Crystal record: CsCrS2 (Immm)

This crystal was derived from CsCoS2 (Immm; itself a constructed crystal) by replacing Co by Cr.

We optimised the atoms and lattice with plane-wave r2SCAN in VASP, keeping the symmetry. For comparison we relaxed it with PBEsol (VASP) and the machine-learned potential PET-OMat-S.

Computing times, on virtual CPUs of a shared Intel Xeon server
Method | k-points | One run
r2SCAN (VASP) | 9×9×9 | not given
r2SCAN (GPAW) | 9×9×9 | 24 min on 8 CPUs
PBEsol (VASP) | 9×9×9 | not given
PET-OMat-S | n/a | under 1 s on 1 CPU
PBEsol+DMFT (w2dynamics) | 6×6×6 | not given
One run is the wall time to compute the 8-atom cell from scratch, at fixed geometry with those k-points, plus any analysis of its bands, orbitals and charges, which differs between methods. DMFT's k-points and times are for primitive cells, which can have fewer atoms, and one run covers its bands and all the iterations of its loop.

r2SCAN tends to overstate a metal's moments. The formation energy's elemental references include the S8 molecule. The density of states is a broadened average over interpolated bands, and can be 20% or more from the value at the Fermi level itself. The spins were started parallel, and another order may lie lower.

Orthorhombic, Immm (No. 71), with a = 5.823 Å, b = 7.184 Å, c = 11.864 Å
S 4g (0, 0.242, 0), 4j (1/2, 0, 0.1463)
Cr 4e (0.248, 0, 0)
Cs 4i (0, 0, 0.3235)

At 0 K, PET-OMat-S finds no imaginary vibration in a supercell of 64 atoms.

Property | Method and value
Formation energy (eV/atom) | r2SCAN gives −1.123, PBEsol gives −0.937, PET-OMat-S gives −0.957
Spin moment per atom (μB) | r2SCAN gives 0.75, PBEsol gives 0.11
Volume per atom (Å³) | r2SCAN gives 31.02, PBEsol gives 27.25, PET-OMat-S gives 29.87
Bulk modulus (GPa) | PET-OMat-S gives 18
Density of states at E_F (states/eV per atom) | r2SCAN gives 0.41, PBEsol gives 0.83

It has no band gap in r2SCAN, and the states at the Fermi level are mainly Cr d and S p. Dynamical mean-field theory (PBEsol+DMFT in w2dynamics; U = 4.5 eV and J = 0.7 eV on Cr d; a static U of 3 eV on S p) describes the paramagnet at 600 K. Such results depend on U and J, and some true Mott insulators stay metals. The paramagnet is a bad metal, in which d electrons of Cr scatter too strongly to form quasiparticles, so it has no mass enhancement. It has unscreened d moments of up to 2.3 μB.